Relaxed structures: P63/mmc Be(0001) on Fm-3m CdO(100)

15 cells of Be(0001) on 6 of CdO(100), with [11-20] along [011]; the film is strained by +1.9% and −1.9% in the plane and +0.1% along its normal. The learned potential PET-MAD placed the film on the substrate, for up to three pairs of terminations. DFT then relaxed up to 6 Å on each side of the interface, with the rest of the substrate held and the rest of the film rigid, and the same atoms of each slab alone.

The interface (Be90Cd60O60), relaxed in r2SCAN+rVV10:
210
Lattice="-6.6548 0 0 -3.3274 -9.9822 0 0 0 46.08" pbc="T T F"
Cd -8.318 -8.32 6.742
Cd -4.99 -8.32 6.742
O -6.655 -6.656 6.735
O -3.328 -6.656 6.735
Cd -8.318 -4.993 6.742
Cd -4.99 -4.993 6.742
O -6.655 -3.329 6.735
O -3.328 -3.329 6.735
Cd -4.99 -1.665 6.742
Cd -1.663 -1.665 6.742
O -3.328 -0.001 6.735
O 0 -0.001 6.735
O -8.322 -8.32 9.078
O -4.995 -8.32 9.078
Cd -6.657 -6.657 9.066
Cd -3.33 -6.657 9.066
O -4.995 -4.993 9.078
O -1.668 -4.993 9.078
Cd -6.657 -3.33 9.066
Cd -3.33 -3.33 9.066
O -4.995 -1.665 9.078
O -1.668 -1.665 9.078
Cd -3.33 -0.002 9.066
Cd -0.003 -0.002 9.066
Cd -8.319 -8.319 11.406
Cd -4.991 -8.319 11.406
O -6.655 -6.655 11.406
O -3.327 -6.655 11.406
Cd -4.991 -4.991 11.406
Cd -1.664 -4.991 11.406
O -6.655 -3.327 11.406
O -3.327 -3.327 11.406
Cd -4.991 -1.664 11.406
Cd -1.664 -1.664 11.406
O -3.327 0 11.406
O 0 0 11.406
O -8.319 -8.319 13.759
O -4.991 -8.319 13.759
Cd -6.655 -6.655 13.759
Cd -3.327 -6.655 13.759
O -4.991 -4.991 13.759
O -1.664 -4.991 13.759
Cd -6.655 -3.327 13.759
Cd -3.327 -3.327 13.759
O -4.991 -1.664 13.759
O -1.664 -1.664 13.759
Cd -3.327 0 13.759
Cd 0 0 13.759
Cd -8.319 -8.319 16.112
Cd -4.991 -8.319 16.112
O -6.655 -6.655 16.112
O -3.327 -6.655 16.112
Cd -4.991 -4.991 16.112
Cd -1.664 -4.991 16.112
O -6.655 -3.327 16.112
O -3.327 -3.327 16.112
Cd -4.991 -1.664 16.112
Cd -1.664 -1.664 16.112
O -3.327 0 16.112
O 0 0 16.112
O -8.319 -8.319 18.465
O -4.991 -8.319 18.465
Cd -6.655 -6.655 18.465
Cd -3.327 -6.655 18.465
O -4.991 -4.991 18.465
O -1.664 -4.991 18.465
Cd -6.655 -3.327 18.465
Cd -3.327 -3.327 18.465
O -4.991 -1.664 18.465
O -1.664 -1.664 18.465
Cd -3.327 0 18.465
Cd 0 0 18.465
Cd -8.319 -8.319 20.817
Cd -4.991 -8.319 20.817
O -6.655 -6.655 20.817
O -3.327 -6.655 20.817
Cd -4.991 -4.991 20.817
Cd -1.664 -4.991 20.817
O -6.655 -3.327 20.817
O -3.327 -3.327 20.817
Cd -4.991 -1.664 20.817
Cd -1.664 -1.664 20.817
O -3.327 0 20.817
O 0 0 20.817
O -8.319 -8.319 23.17
O -4.991 -8.319 23.17
Cd -6.655 -6.655 23.17
Cd -3.327 -6.655 23.17
O -4.991 -4.991 23.17
O -1.664 -4.991 23.17
Cd -6.655 -3.327 23.17
Cd -3.327 -3.327 23.17
O -4.991 -1.664 23.17
O -1.664 -1.664 23.17
Cd -3.327 0 23.17
Cd 0 0 23.17
Cd -8.318 -8.297 25.387
Cd -1.668 -5.004 25.408
Cd -4.992 -8.319 25.489
O -6.602 -6.65 25.522
O -3.377 -6.646 25.52
Cd -4.991 -5.003 25.504
Cd -5.003 -1.662 25.508
Cd -1.664 -1.691 25.476
O -6.65 -3.292 25.583
O -0.058 -0.068 25.634
O -3.349 -3.268 25.657
O -3.28 -0.089 25.687
O -8.311 -8.267 27.53
O -1.666 -4.935 27.574
O -4.985 -8.337 27.794
Cd -9.858 -9.851 27.926
Cd -6.78 -9.863 27.942
Cd -6.77 -6.656 27.919
Cd -3.193 -6.647 27.918
O -4.984 -5.105 27.913
Cd -6.689 -3.484 27.922
O -5.187 -1.775 27.871
Cd -3.323 -3.451 27.951
Be -4.943 -8.47 29.324
Be -4.909 -1.645 29.386
Be -4.966 -5.157 29.519
O -1.548 -1.79 29.477
Be -2.826 -1.138 30.184
Be -1.593 -3.166 30.304
Be -0.458 -1.008 30.292
Be -9.53 -8.983 30.387
Be -7.059 -9.013 30.371
Be -8.28 -7.06 30.362
Be -6.087 -6.993 30.444
Be -7.18 -5.107 30.367
Be -2.733 -5.101 30.376
Be -3.823 -6.961 30.452
Be -6.001 -3.343 30.544
Be -3.882 -3.25 30.493
Be -8.265 -9.81 32.091
Be -4.931 -7.824 32.094
Be -6.043 -1.834 32.11
Be -3.805 -1.814 32.137
Be -6.043 -9.845 32.152
Be -3.809 -9.842 32.212
Be -7.141 -7.796 32.177
Be -2.732 -7.795 32.182
Be -8.267 -5.792 32.177
Be -6.026 -5.722 32.169
Be -3.829 -5.744 32.211
Be -7.165 -3.773 32.239
Be -2.706 -3.766 32.217
Be -4.92 -3.773 32.294
Be -1.599 -1.801 32.267
Be -4.94 -9.097 33.942
Be -4.938 -1.11 33.929
Be -9.373 -9.091 34
Be -7.151 -9.093 33.99
Be -8.268 -7.103 33.981
Be -6.046 -7.09 34.007
Be -3.823 -7.097 34.011
Be -7.154 -5.102 34.011
Be -4.938 -5.109 33.979
Be -2.719 -5.094 34.01
Be -6.055 -3.092 34.034
Be -3.814 -3.089 34.034
Be -1.611 -3.101 34.017
Be -2.721 -1.101 34.013
Be -0.493 -1.109 34.028
Be -8.26 -9.789 35.809
Be -6.042 -9.789 35.809
Be -3.823 -9.789 35.809
Be -7.151 -7.792 35.809
Be -4.932 -7.792 35.809
Be -2.714 -7.792 35.809
Be -8.26 -5.796 35.809
Be -6.042 -5.796 35.809
Be -3.823 -5.796 35.809
Be -7.151 -3.799 35.809
Be -4.932 -3.799 35.809
Be -2.714 -3.799 35.809
Be -6.042 -1.803 35.809
Be -3.823 -1.803 35.809
Be -1.605 -1.803 35.809
Be -9.37 -9.093 37.595
Be -7.152 -9.093 37.595
Be -4.934 -9.093 37.595
Be -8.261 -7.097 37.595
Be -6.043 -7.097 37.595
Be -3.824 -7.097 37.595
Be -7.152 -5.1 37.595
Be -4.934 -5.1 37.595
Be -2.715 -5.1 37.595
Be -6.043 -3.104 37.595
Be -3.824 -3.104 37.595
Be -1.606 -3.104 37.595
Be -4.934 -1.107 37.595
Be -2.715 -1.107 37.595
Be -0.497 -1.107 37.595
Be -8.259 -9.786 39.424
Be -6.041 -9.786 39.424
Be -3.822 -9.786 39.424
Be -7.15 -7.789 39.424
Be -4.932 -7.789 39.424
Be -2.713 -7.789 39.424
Be -8.259 -5.793 39.424
Be -6.041 -5.793 39.424
Be -3.822 -5.793 39.424
Be -7.15 -3.796 39.424
Be -4.932 -3.796 39.424
Be -2.713 -3.796 39.424
Be -6.041 -1.8 39.424
Be -3.822 -1.8 39.424
Be -1.604 -1.8 39.424

The strained slab of P63/mmc Be(0001) alone (Be90), relaxed in r2SCAN+rVV10:
90
Lattice="-6.6548 0 0 -3.3274 -9.9822 0 0 0 22.4" pbc="T T F"
Be -9.386 -9.103 6.637
Be -7.168 -9.103 6.637
Be -4.949 -9.103 6.637
Be -8.277 -7.107 6.637
Be -6.058 -7.107 6.637
Be -3.84 -7.107 6.637
Be -7.168 -5.11 6.637
Be -4.949 -5.11 6.637
Be -2.731 -5.11 6.637
Be -6.058 -3.114 6.637
Be -3.84 -3.114 6.637
Be -1.622 -3.114 6.637
Be -4.949 -1.117 6.637
Be -2.731 -1.117 6.637
Be -0.513 -1.117 6.637
Be -8.268 -9.8 8.473
Be -6.049 -9.8 8.473
Be -3.831 -9.8 8.473
Be -7.159 -7.803 8.473
Be -4.94 -7.803 8.473
Be -2.722 -7.803 8.473
Be -8.268 -5.807 8.473
Be -6.049 -5.807 8.473
Be -3.831 -5.807 8.473
Be -7.159 -3.81 8.473
Be -4.94 -3.81 8.473
Be -2.722 -3.81 8.473
Be -6.049 -1.814 8.473
Be -3.831 -1.814 8.473
Be -1.613 -1.814 8.473
Be -9.388 -9.098 10.284
Be -7.17 -9.098 10.284
Be -4.952 -9.098 10.284
Be -8.279 -7.101 10.284
Be -6.061 -7.101 10.284
Be -3.842 -7.101 10.284
Be -7.17 -5.105 10.284
Be -4.952 -5.105 10.284
Be -2.733 -5.105 10.284
Be -6.061 -3.108 10.284
Be -3.842 -3.108 10.284
Be -1.624 -3.108 10.284
Be -4.952 -1.112 10.284
Be -2.733 -1.112 10.284
Be -0.515 -1.112 10.284
Be -8.275 -9.799 12.089
Be -6.057 -9.799 12.089
Be -3.838 -9.799 12.089
Be -7.166 -7.803 12.089
Be -4.947 -7.803 12.089
Be -2.729 -7.803 12.089
Be -8.275 -5.806 12.089
Be -6.057 -5.806 12.089
Be -3.838 -5.806 12.089
Be -7.166 -3.81 12.089
Be -4.947 -3.81 12.089
Be -2.729 -3.81 12.089
Be -6.057 -1.813 12.089
Be -3.838 -1.813 12.089
Be -1.62 -1.813 12.089
Be -9.385 -9.104 13.875
Be -7.167 -9.104 13.875
Be -4.949 -9.104 13.875
Be -8.276 -7.107 13.875
Be -6.058 -7.107 13.875
Be -3.84 -7.107 13.875
Be -7.167 -5.111 13.875
Be -4.949 -5.111 13.875
Be -2.73 -5.111 13.875
Be -6.058 -3.115 13.875
Be -3.84 -3.115 13.875
Be -1.621 -3.115 13.875
Be -4.949 -1.118 13.875
Be -2.73 -1.118 13.875
Be -0.512 -1.118 13.875
Be -8.274 -9.796 15.704
Be -6.056 -9.796 15.704
Be -3.838 -9.796 15.704
Be -7.165 -7.8 15.704
Be -4.947 -7.8 15.704
Be -2.728 -7.8 15.704
Be -8.274 -5.803 15.704
Be -6.056 -5.803 15.704
Be -3.838 -5.803 15.704
Be -7.165 -3.807 15.704
Be -4.947 -3.807 15.704
Be -2.728 -3.807 15.704
Be -6.056 -1.811 15.704
Be -3.838 -1.811 15.704
Be -1.619 -1.811 15.704
